Relaxed structures from a DFT study of interstitial H near the interface of SiO2 on Si(111)

They can include metastable forms and reference structures, such as a clean host or a free molecule. Learned potentials proposed many of the starting structures, and made any amorphous part.

A periodic cell (H7O85Si182, charge +1), relaxed in r2SCAN:
274
Lattice="11.5491 0 0 0 13.3358 0 -0.2515 0.7446 30.4363" pbc="T T T"
Si 9.536 3.65 0.531
Si 7.606 0.195 0.616
Si 9.585 10.261 0.644
Si 11.445 0.277 0.674
Si 3.786 0.393 0.745
Si 1.998 3.482 0.673
Si 0.035 6.908 0.709
Si 3.763 6.944 0.711
Si 1.854 10.273 0.689
Si 5.604 10.335 0.663
Si 5.684 3.609 0.781
Si 7.615 6.86 0.82
Si 11.49 2.535 1.336
Si 7.586 9.171 1.324
Si 7.651 2.458 1.354
Si 1.857 12.519 1.401
Si 1.906 5.734 1.46
Si 9.611 5.822 1.462
Si 11.491 9.143 1.463
Si 3.753 9.159 1.5
Si 5.67 12.523 1.481
Si 9.534 12.476 1.454
Si 5.662 5.821 1.559
Si 3.834 2.504 1.716
Si 7.585 2.496 3.744
Si 0.245 2.682 3.666
Si 7.597 9.124 3.728
Si 1.9 5.797 3.825
Si 9.577 5.806 3.813
Si 11.47 9.138 3.815
Si 3.772 9.153 3.844
Si 9.502 12.384 3.807
Si 1.836 12.488 3.776
Si 5.675 12.487 3.834
Si 5.681 5.816 3.891
Si 3.821 2.5 4.009
H 10.567 1.796 4.139
Si 7.638 4.704 4.602
Si 1.848 8.031 4.603
Si 5.696 8.045 4.625
Si 9.527 8.04 4.587
Si 7.569 11.31 4.604
Si 3.746 11.379 4.625
Si 11.472 11.365 4.609
Si 9.23 1.177 4.734
Si 1.896 1.34 4.658
Si 5.731 1.346 4.673
Si 3.783 4.72 4.726
Si 11.501 4.767 4.661
Si 1.825 1.363 7.018
Si 5.713 1.358 7.019
Si 7.628 4.704 6.961
Si 11.488 4.694 7.008
Si 1.849 8.019 6.96
Si 5.703 8.044 6.982
Si 9.537 8.031 6.961
Si 7.615 11.341 6.969
Si 3.759 11.371 6.987
Si 11.464 11.354 6.966
Si 9.523 1.351 7.05
Si 3.779 4.71 7.052
Si 7.601 0.211 7.805
Si 11.456 0.225 7.788
Si 3.766 0.253 7.791
Si 1.851 3.585 7.799
Si 5.718 3.589 7.773
Si 9.54 3.599 7.758
Si 3.775 6.938 7.781
Si 7.617 6.925 7.773
Si 11.469 6.929 7.761
Si 1.832 10.239 7.754
Si 9.543 10.248 7.769
Si 5.686 10.259 7.778
Si 1.85 3.585 10.146
Si 5.729 3.588 10.118
Si 9.551 3.592 10.111
Si -0.064 6.926 10.123
Si 3.779 6.925 10.128
Si 7.621 6.925 10.142
Si 1.827 10.233 10.11
Si 5.697 10.259 10.137
Si 9.551 10.255 10.138
Si 3.772 0.256 10.16
Si 7.619 13.562 10.152
Si 11.449 13.573 10.152
Si -0.091 2.473 10.897
Si 3.798 2.505 10.901
Si 7.643 2.456 10.897
Si 1.86 5.809 10.922
Si 5.689 5.8 10.921
Si 9.56 5.82 10.891
Si 3.761 9.147 10.891
Si 7.627 9.155 10.926
Si 1.834 12.448 10.893
Si -0.091 9.132 10.952
Si 5.694 12.468 10.954
Si 9.524 12.464 10.973
Si -0.083 2.476 13.241
Si 3.816 2.532 13.248
Si 7.663 2.453 13.246
Si 9.582 5.822 13.238
Si 3.76 9.145 13.232
Si 1.828 12.434 13.24
Si 1.877 5.808 13.286
Si 5.687 5.788 13.282
Si -0.099 9.123 13.332
Si 7.637 9.159 13.29
Si 5.702 12.474 13.319
Si 9.502 12.475 13.35
Si 1.885 1.361 13.854
Si 7.663 4.687 13.943
Si 5.715 1.393 14.031
Si -0.056 4.694 14.033
Si 5.693 8.036 13.961
Si 3.762 11.348 14.042
Si 9.571 1.377 14.129
Si 1.865 8.026 14.066
Si 9.51 8.002 14.136
Si 11.428 11.361 14.081
Si 3.768 4.719 14.196
Si 7.588 11.344 14.208
Si 1.928 1.339 16.138
Si 7.696 4.652 16.256
Si 5.692 8.037 16.278
Si 5.714 1.406 16.373
Si -0.019 4.709 16.382
Si 1.882 8.031 16.421
Si 3.737 11.338 16.389
Si 11.375 11.356 16.439
Si 9.605 1.402 16.523
Si 9.478 7.936 16.529
Si 3.773 4.726 16.645
Si 7.552 11.325 16.636
Si 3.797 13.579 17.044
Si 1.765 10.27 17.114
Si 0.067 13.615 17.08
Si 1.813 3.447 17.162
Si 5.803 3.634 17.165
Si 9.618 3.673 17.249
Si 7.451 6.784 17.163
Si -0.04 6.923 17.18
Si 7.606 13.642 17.185
Si 3.852 7.044 17.322
Si 9.497 10.147 17.319
Si 5.555 10.15 17.292
H 3.751 13.616 18.523
O 1.519 2.994 18.738
O 6.923 6.464 18.717
O 1.645 10.312 18.745
O 0.541 13.786 18.66
O 7.419 0.548 18.807
O 6.156 3.865 18.769
O 9.735 3.908 18.887
O 4.134 7.435 18.925
O 5.236 9.847 18.903
O 9.578 9.905 18.963
Si 0.159 6.827 19.513
Si 1.192 1.633 19.561
Si 6.569 5.167 19.656
H 1.196 5.839 19.892
Si 4.531 8.722 19.87
O 10.238 6.288 20.041
O 7.999 11.659 20.017
O 0.591 8.29 20.125
Si 9.525 4.828 20.219
Si 1.608 9.563 20.17
Si 8.034 13.264 20.152
O 2.537 1.093 20.273
Si 8.912 10.372 20.363
O 9.537 13.795 20.357
O 7.931 4.896 20.48
O 3.134 9.184 20.54
O 0.122 1.919 20.729
O 5.308 5.378 20.659
O 5.53 8.488 21.145
O 7.985 9.247 21.051
O 1.112 10.65 21.247
Si 10.635 0.906 21.448
O 10.044 10.746 21.431
O 7.192 13.712 21.419
O 4.778 1.385 21.531
O 10.165 4.179 21.533
Si 3.18 1.465 21.699
Si 6.707 9.178 22.045
Si -0.126 11.305 22.031
O -0.145 12.918 21.954
O 2.738 2.965 22.138
Si 5.189 5.528 22.266
Si 6.038 0.872 22.387
O 1.375 6.806 22.581
O 6.299 10.657 22.574
O 10.011 1.796 22.658
O 6.636 6.121 22.658
O 3.934 6.456 22.736
Si 10.45 3.356 22.878
O 2.662 13.777 22.852
H 0.58 7.192 22.954
O 5.123 4.121 23.064
O 6.647 2.034 23.315
O 0.443 3.417 23.261
O 5.568 13.014 23.344
Si 2.011 3.391 23.53
O 7.091 8.436 23.456
Si 2.553 6.347 23.598
O -0.02 10.856 23.567
Si 6.036 11.577 23.874
Si 7.018 6.914 23.997
Si 6.019 3.277 24.104
O 9.717 4.044 24.129
O 2.466 4.816 24.078
Si 2.282 0.712 24.412
O 8.419 6.353 24.621
O 2.376 2.301 24.668
O 0.755 13.622 24.676
O 7.233 4.075 24.78
O 4.824 11.041 24.794
O 7.342 11.738 24.835
O 2.297 10.874 24.93
H 9.864 13.075 24.855
Si 8.647 4.787 25.047
O 5.787 6.626 25.038
O 2.384 7.169 24.994
Si 0.713 10.591 24.968
O 5.066 2.805 25.322
O 0.569 9.03 25.307
O 3.306 13.241 25.367
Si 3.545 11.652 25.57
Si 11.108 13.071 25.619
Si 1.479 7.946 26.081
O 0.027 11.569 26.062
Si 7.55 11.977 26.423
O 9.081 4.673 26.605
Si 5.729 6.255 26.617
O 7.543 13.548 26.806
Si 5.098 3.225 26.88
O 8.95 11.293 26.875
O 10.92 13.991 26.927
O 5.789 4.689 26.999
O 0.361 7.125 26.951
O 7.042 7.005 27.148
O 2.483 8.603 27.175
O 3.76 11.421 27.163
O 4.365 6.787 27.271
O 6.376 11.271 27.253
O 3.627 3.279 27.521
O 5.917 2.115 27.712
O 8.482 2.425 27.808
O 10.929 3.173 27.813
O 10.641 9.372 27.791
Si 7.311 1.346 27.93
O 1.545 1.76 27.926
Si 9.411 3.729 27.874
Si -0.057 1.667 28.027
Si 3.773 8.085 28.002
O 4.919 9.217 28.02
Si 5.028 10.827 27.979
O 9.479 7.047 28.08
Si 10.919 7.782 28.055
Si 9.315 10.269 28.067
O 8.074 9.231 28.235
Si 7.977 7.618 28.272
Si 2.697 2.625 28.648
O 9.204 4.461 29.315
O 9.468 11.11 29.44
O 7.323 14.047 29.42
O 11.05 1.081 29.474
O 2.037 3.839 29.525
O 0.025 7.604 29.519
O 3.379 7.694 29.512
O 5.068 11.356 29.5
O 3.524 1.578 29.586
H 1.617 10.972 29.634
H 5.272 4.367 29.736
O 7.286 7.211 29.662

A periodic cell (H7O85Si182, charge +1), relaxed in r2SCAN:
274
Lattice="11.5491 0 0 0 13.3358 0 -0.2515 0.7446 30.4363" pbc="T T T"
Si 9.471 3.649 0.495
Si 7.6 0.198 0.618
Si 9.575 10.255 0.643
Si 11.414 0.269 0.667
Si 1.939 3.466 0.725
Si 0.016 6.901 0.708
Si 3.74 6.93 0.713
Si 1.84 10.271 0.695
Si 5.597 10.335 0.66
Si 3.774 0.382 0.754
Si 5.641 3.597 0.8
Si 7.592 6.855 0.817
Si 11.397 2.53 1.325
Si 7.576 9.167 1.321
Si 7.615 2.457 1.367
Si 1.841 12.521 1.406
Si 1.881 5.725 1.47
Si 9.587 5.817 1.453
Si 11.479 9.136 1.466
Si 3.745 9.152 1.492
Si 5.666 12.52 1.482
Si 9.523 12.464 1.454
Si 5.641 5.813 1.563
Si 3.792 2.485 1.738
Si 11.168 2.669 3.666
Si 7.609 9.155 3.726
Si 7.651 2.475 3.758
Si 1.874 5.766 3.828
Si 9.55 5.827 3.811
Si 3.781 9.121 3.839
Si 11.477 9.127 3.818
Si 1.868 12.409 3.779
Si 5.703 12.484 3.836
Si 9.554 12.453 3.804
Si 5.677 5.811 3.894
H 1.039 2.013 3.989
Si 3.889 2.496 4.027
Si 9.517 1.326 4.624
Si 7.632 4.692 4.595
Si 1.85 8.005 4.605
Si 5.717 8.044 4.623
Si 9.523 8.055 4.584
Si 3.793 11.34 4.631
Si 7.622 11.349 4.596
Si 11.474 11.35 4.612
Si 5.795 1.34 4.679
Si 3.773 4.719 4.736
Si 11.462 4.763 4.655
Si 2.137 1.164 4.791
Si 5.744 1.354 7.024
Si 9.557 1.366 6.987
Si 7.638 4.7 6.957
Si 11.477 4.691 7.003
Si 1.857 8.014 6.961
Si 5.715 8.043 6.981
Si 9.543 8.03 6.96
Si 7.634 11.35 6.962
Si 3.776 11.357 6.993
Si 11.476 11.351 6.97
Si 1.841 1.346 7.095
Si 3.789 4.709 7.059
Si 3.808 0.236 7.809
Si 7.65 0.223 7.783
Si 11.447 0.219 7.799
Si 1.853 3.597 7.798
Si 5.73 3.586 7.774
Si 9.545 3.588 7.763
Si 3.785 6.939 7.783
Si 7.626 6.919 7.773
Si 11.476 6.926 7.759
Si 1.842 10.233 7.756
Si 9.552 10.246 7.77
Si 5.709 10.257 7.778
Si 1.852 3.584 10.147
Si 5.737 3.587 10.119
Si 9.554 3.591 10.113
Si -0.058 6.924 10.122
Si 3.787 6.924 10.13
Si 7.628 6.923 10.142
Si 1.837 10.23 10.112
Si 5.711 10.257 10.136
Si 9.559 10.254 10.139
Si 7.641 13.566 10.135
Si 3.79 0.25 10.175
Si 11.455 13.569 10.159
Si -0.088 2.471 10.899
Si 3.804 2.505 10.899
Si 7.65 2.453 10.899
Si 1.866 5.81 10.922
Si 5.697 5.798 10.921
Si 9.567 5.818 10.893
Si 3.772 9.147 10.891
Si 7.637 9.151 10.929
Si 1.843 12.445 10.894
Si -0.084 9.13 10.953
Si 5.719 12.467 10.951
Si 9.531 12.462 10.978
Si 7.668 2.449 13.247
Si -0.079 2.472 13.243
Si 3.82 2.53 13.247
Si 9.587 5.82 13.24
Si 3.767 9.143 13.232
Si 1.835 12.431 13.241
Si 1.882 5.805 13.285
Si 5.692 5.785 13.282
Si -0.095 9.119 13.332
Si 7.644 9.156 13.292
Si 5.714 12.472 13.317
Si 9.507 12.472 13.353
Si 1.889 1.357 13.853
Si 7.667 4.684 13.943
Si 5.719 1.39 14.03
Si -0.052 4.691 14.032
Si 5.699 8.033 13.963
Si 3.77 11.346 14.039
Si 9.575 1.373 14.131
Si 1.87 8.024 14.065
Si 9.515 7.999 14.141
Si -0.115 11.357 14.081
Si 3.772 4.716 14.195
Si 7.594 11.341 14.211
Si 1.929 1.334 16.137
Si 7.695 4.648 16.255
Si 5.693 8.032 16.28
Si 5.714 1.401 16.372
Si -0.019 4.704 16.38
Si 1.882 8.027 16.42
Si 3.739 11.334 16.387
Si 11.376 11.351 16.439
Si 9.605 1.396 16.525
Si 9.478 7.932 16.535
Si 3.774 4.721 16.643
Si 7.55 11.321 16.637
Si 3.799 13.574 17.043
Si 1.766 10.266 17.113
Si 0.068 13.61 17.078
Si 1.813 3.442 17.16
Si 5.803 3.628 17.164
Si 9.616 3.669 17.245
Si 7.449 6.778 17.168
Si -0.039 6.918 17.179
Si 7.605 13.637 17.187
Si 3.851 7.039 17.32
Si 5.554 10.145 17.293
Si 9.494 10.147 17.322
H 3.754 13.612 18.523
O 1.517 2.99 18.735
O 6.918 6.454 18.721
O 1.646 10.308 18.745
O 0.546 13.779 18.657
O 7.41 0.54 18.808
O 6.154 3.856 18.769
O 9.729 3.905 18.882
O 4.129 7.428 18.923
O 5.23 9.84 18.903
O 9.567 9.919 18.967
Si 0.153 6.822 19.512
Si 1.193 1.629 19.558
Si 6.564 5.157 19.659
H 1.186 5.834 19.898
Si 4.524 8.714 19.869
O 10.229 6.287 20.034
O 7.977 11.66 20.044
O 0.584 8.286 20.119
Si 9.52 4.824 20.215
Si 1.602 9.558 20.168
Si 8.025 13.266 20.158
O 2.538 1.093 20.272
O 9.537 13.782 20.344
Si 8.9 10.373 20.371
O 7.927 4.888 20.483
O 3.127 9.176 20.54
O 0.12 1.913 20.724
O 5.299 5.362 20.661
O 7.978 9.239 21.05
O 5.523 8.476 21.142
O 1.104 10.642 21.247
Si 10.631 0.897 21.438
O 10.034 10.742 21.438
O 7.199 13.748 21.425
O 4.775 1.396 21.535
O 10.173 4.174 21.521
Si 3.176 1.469 21.699
O -0.148 12.912 21.949
Si 6.699 9.168 22.042
Si -0.132 11.3 22.031
O 2.722 2.966 22.136
Si 5.173 5.517 22.268
Si 6.031 0.877 22.394
O 9.998 1.788 22.642
O 1.362 6.811 22.579
O 6.288 10.646 22.57
O 6.62 6.112 22.657
O 3.919 6.448 22.734
Si 10.439 3.345 22.867
O 2.661 13.777 22.851
H 0.569 7.201 22.952
O 5.105 4.114 23.072
O 0.427 3.4 23.271
O 5.559 13 23.325
O 6.617 2.023 23.355
Si 1.996 3.388 23.53
O 7.079 8.427 23.454
Si 2.537 6.347 23.596
O -0.026 10.854 23.568
Si 6.025 11.568 23.868
Si 7.005 6.906 23.995
Si 5.992 3.279 24.127
O 9.687 4.032 24.106
O 2.442 4.816 24.077
Si 2.278 0.71 24.41
O 8.409 6.348 24.61
O 2.371 2.299 24.667
O 0.75 13.618 24.667
O 7.212 4.077 24.791
O 4.812 11.037 24.789
O 7.33 11.731 24.831
H 9.856 13.08 24.849
O 2.285 10.872 24.935
Si 8.633 4.783 25.035
O 5.777 6.616 25.038
O 2.369 7.17 24.993
Si 0.701 10.592 24.972
O 0.555 9.032 25.312
O 5.035 2.833 25.352
O 3.3 13.239 25.366
Si 3.537 11.65 25.57
Si 11.101 13.076 25.612
Si 1.464 7.944 26.081
O 0.014 11.574 26.061
Si 7.53 11.963 26.422
O 9.087 4.673 26.586
Si 5.724 6.262 26.621
O 7.496 13.531 26.809
O 10.915 0.671 26.913
Si 5.083 3.245 26.912
O 0.346 7.121 26.949
O 8.936 11.294 26.878
O 5.794 4.7 27.026
O 7.034 7.028 27.138
O 2.467 8.597 27.18
O 6.363 11.233 27.242
O 3.752 11.417 27.163
O 4.356 6.791 27.266
O 3.62 3.319 27.574
O 5.896 2.119 27.731
O 8.464 2.414 27.752
O 10.906 3.174 27.844
O 10.63 9.37 27.787
Si 7.29 1.344 27.924
O 1.54 1.782 27.908
Si 9.384 3.722 27.856
Si -0.06 1.671 28.024
Si 3.752 8.076 28.012
Si 5.014 10.822 27.984
O 9.465 7.047 28.088
Si 10.906 7.78 28.056
O 4.89 9.214 28.056
Si 9.309 10.271 28.069
Si 7.964 7.623 28.276
O 8.068 9.236 28.252
Si 2.676 2.633 28.673
O 9.124 4.461 29.283
O 7.332 0.725 29.42
O 9.472 11.113 29.44
O 11.073 1.052 29.464
O 0.016 7.603 29.519
O 3.35 7.662 29.514
O 5.069 11.372 29.498
O 3.499 1.571 29.597
O 1.984 3.809 29.578
H 1.606 10.979 29.64
O 7.259 7.21 29.657
H 5.224 4.35 29.756

A periodic cell (H7O85Si182, charge +1), relaxed in r2SCAN:
274
Lattice="11.5491 0 0 0 13.3358 0 -0.2515 0.7446 30.4363" pbc="T T T"
Si 9.544 3.612 0.532
Si 7.615 0.204 0.617
Si 11.362 0.3 0.578
Si 1.852 10.15 0.621
Si 9.576 10.241 0.647
Si 3.844 0.403 0.684
Si 1.965 3.455 0.707
Si 0.025 6.878 0.716
Si 3.758 6.913 0.719
Si 5.611 10.319 0.665
Si 5.669 3.576 0.797
Si 7.612 6.829 0.824
Si 1.85 12.48 0.954
Si 7.586 9.144 1.33
Si 7.649 2.454 1.377
Si 11.472 2.496 1.409
Si 1.896 5.71 1.476
Si 9.607 5.788 1.469
Si 3.77 9.132 1.512
Si 11.472 9.115 1.478
Si 9.534 12.449 1.458
Si 5.687 12.505 1.484
Si 5.657 5.793 1.566
Si 3.805 2.479 1.736
H 1.789 12.571 2.542
Si 7.617 9.143 3.735
Si 7.65 2.467 3.77
Si 11.462 2.482 3.795
Si 1.875 5.756 3.839
Si 9.586 5.788 3.826
Si 11.482 9.111 3.83
Si 5.703 12.504 3.842
Si 9.538 12.483 3.816
Si 5.686 5.804 3.899
Si 3.77 9.121 3.857
Si 3.809 2.474 4.029
Si 1.844 12.474 4.183
Si 9.552 1.364 4.61
Si 7.642 4.687 4.597
Si 11.49 4.682 4.641
Si 1.85 7.993 4.618
Si 5.717 8.041 4.626
Si 9.53 8.025 4.589
Si 7.62 11.345 4.595
Si 11.412 11.322 4.65
Si 1.824 1.417 4.703
Si 5.755 1.361 4.677
Si 3.78 4.707 4.723
Si 3.825 11.335 4.669
Si 5.737 1.355 7.022
Si 9.555 1.362 6.975
Si 7.644 4.694 6.96
Si 11.487 4.689 6.993
Si 1.858 8.01 6.972
Si 5.717 8.038 6.986
Si 9.547 8.026 6.966
Si 3.783 11.362 7.035
Si 7.633 11.354 6.964
Si 11.467 11.355 7.012
Si 1.837 1.36 7.064
Si 3.787 4.7 7.052
Si 7.648 0.229 7.78
Si 11.452 0.239 7.805
Si 3.791 0.257 7.804
Si 1.852 3.595 7.811
Si 5.731 3.586 7.774
Si 9.555 3.584 7.761
Si 3.788 6.93 7.783
Si 7.629 6.914 7.775
Si 11.477 6.919 7.763
Si 1.842 10.229 7.766
Si 9.541 10.239 7.785
Si 5.72 10.251 7.79
Si 5.74 3.586 10.12
Si 9.559 3.59 10.111
Si -0.055 6.923 10.125
Si 3.79 6.922 10.131
Si 7.631 6.922 10.145
Si 1.839 10.232 10.122
Si 5.715 10.258 10.147
Si 7.64 13.568 10.133
Si 3.788 0.256 10.171
Si 1.858 3.587 10.156
Si 9.558 10.254 10.152
Si 11.456 13.572 10.164
Si -0.084 2.474 10.905
Si 3.808 2.506 10.906
Si 7.654 2.454 10.899
Si 1.869 5.811 10.928
Si 5.7 5.797 10.924
Si 9.57 5.816 10.893
Si 3.775 9.145 10.893
Si 7.638 9.149 10.937
Si 1.845 12.45 10.897
Si -0.082 9.129 10.957
Si 5.717 12.473 10.951
Si 9.531 12.466 10.98
Si -0.075 2.477 13.248
Si 7.671 2.452 13.248
Si 9.59 5.822 13.24
Si 3.77 9.146 13.234
Si 1.838 12.436 13.244
Si 3.824 2.534 13.253
Si 1.885 5.809 13.29
Si 5.695 5.788 13.285
Si -0.091 9.124 13.335
Si 7.646 9.159 13.299
Si 5.716 12.477 13.318
Si 9.509 12.477 13.355
Si 1.893 1.362 13.86
Si 7.671 4.687 13.944
Si 5.723 1.394 14.034
Si -0.049 4.696 14.037
Si 5.701 8.036 13.965
Si 3.774 11.351 14.039
Si 9.579 1.378 14.134
Si 1.873 8.028 14.068
Si 9.519 8.002 14.14
Si -0.113 11.363 14.083
Si 3.776 4.72 14.2
Si 7.597 11.346 14.214
Si 1.934 1.341 16.144
Si 7.701 4.654 16.257
Si 5.698 8.04 16.281
Si 5.719 1.408 16.376
Si -0.015 4.712 16.385
Si 1.888 8.034 16.423
Si 3.745 11.34 16.386
Si 11.381 11.359 16.441
Si 9.61 1.405 16.528
Si 9.485 7.938 16.532
Si 3.778 4.73 16.648
Si 7.558 11.329 16.641
Si 3.804 13.58 17.047
Si 1.771 10.272 17.112
Si 0.072 13.619 17.085
Si 1.817 3.451 17.165
Si 5.808 3.637 17.167
Si 7.457 6.788 17.163
Si -0.034 6.926 17.184
Si 7.611 13.647 17.191
Si 9.621 3.677 17.253
Si 3.857 7.048 17.324
Si 5.561 10.154 17.293
Si 9.503 10.15 17.32
H 3.76 13.611 18.526
O 0.542 0.456 18.666
O 1.517 3.002 18.741
O 6.928 6.47 18.716
O 1.65 10.312 18.743
O 7.421 0.557 18.813
O 6.161 3.87 18.772
O 9.733 3.913 18.891
O 4.136 7.442 18.926
O 5.238 9.853 18.905
O 9.582 9.905 18.964
Si 0.163 6.83 19.517
Si 1.196 1.64 19.564
Si 6.57 5.175 19.655
H 1.199 5.842 19.897
Si 4.532 8.729 19.871
O 10.242 6.291 20.047
O 8.013 11.669 20.015
O 0.595 8.292 20.129
Si 9.524 4.833 20.223
Si 1.61 9.567 20.169
Si 8.039 13.272 20.156
O 2.548 1.105 20.268
Si 8.916 10.375 20.362
O 9.539 13.814 20.363
O 7.93 4.906 20.485
O 3.135 9.189 20.542
O 0.134 1.923 20.74
O 5.304 5.391 20.651
O 7.98 9.257 21.05
O 5.527 8.499 21.149
O 1.116 10.657 21.243
O 10.047 10.742 21.434
O 7.197 13.707 21.428
Si 10.64 0.912 21.455
O 4.788 1.396 21.529
O 10.158 4.179 21.537
Si 3.19 1.472 21.695
Si 6.704 9.193 22.045
Si -0.124 11.305 22.03
O -0.148 12.917 21.954
O 2.735 2.963 22.146
Si 5.18 5.539 22.258
Si 6.044 0.879 22.391
O 1.358 6.777 22.595
O 6.298 10.674 22.573
O 10.024 1.8 22.671
O 6.622 6.141 22.654
O 3.92 6.457 22.734
O 2.682 13.772 22.842
Si 10.448 3.364 22.886
O 5.122 4.127 23.045
H 0.56 7.154 22.971
O 6.652 2.044 23.315
O 0.441 3.445 23.269
O 5.569 13.028 23.355
Si 2.008 3.391 23.538
O 7.084 8.453 23.458
Si 2.547 6.337 23.606
O -0.014 10.848 23.564
Si 6.035 11.587 23.877
Si 7.007 6.931 23.993
Si 6.012 3.289 24.094
O 9.706 4.05 24.134
O 2.482 4.806 24.096
Si 2.28 0.699 24.395
O 8.41 6.369 24.608
O 0.754 13.591 24.625
O 2.354 2.286 24.669
O 7.218 4.094 24.773
O 4.823 11.045 24.795
O 7.338 11.743 24.844
H 9.858 13.055 24.827
O 2.298 10.858 24.937
Si 8.633 4.805 25.04
O 5.778 6.642 25.036
O 2.378 7.165 25.001
Si 0.712 10.583 24.968
O 5.049 2.818 25.305
O 0.56 9.024 25.312
O 3.293 13.235 25.367
Si 3.541 11.648 25.572
Si 11.108 13.063 25.58
Si 1.472 7.941 26.087
O 0.025 11.569 26.054
Si 7.545 11.983 26.432
O 9.051 4.707 26.603
Si 5.719 6.264 26.613
O 7.534 13.553 26.813
O 10.941 0.682 26.864
Si 5.075 3.237 26.864
O 8.945 11.299 26.885
O 5.769 4.697 26.99
O 0.355 7.119 26.957
O 7.035 7.009 27.146
O 2.472 8.602 27.183
O 3.756 11.424 27.167
O 4.357 6.793 27.272
O 6.372 11.272 27.263
O 3.591 3.295 27.488
O 5.903 2.129 27.693
O 10.931 3.209 27.718
O 8.476 2.442 27.78
O 10.635 9.367 27.787
Si 7.301 1.367 27.923
Si 9.407 3.746 27.85
Si -0.087 1.702 27.978
O 1.523 1.743 28.006
Si 3.763 8.086 28.01
O 4.91 9.219 28.027
Si 5.022 10.828 27.983
O 9.472 7.045 28.089
Si 10.912 7.778 28.061
Si 9.31 10.265 28.068
O 8.068 9.23 28.238
Si 7.969 7.616 28.275
Si 2.694 2.651 28.649
O 9.235 4.44 29.314
O 7.315 0.744 29.419
O 10.888 1.149 29.393
O 9.475 11.099 29.444
O 3.609 1.635 29.543
O 0.019 7.607 29.525
O 3.372 7.692 29.52
O 5.056 11.354 29.507
O 2.024 3.839 29.55
H 1.618 10.74 29.572
O 7.275 7.204 29.661
H 5.247 4.339 29.753
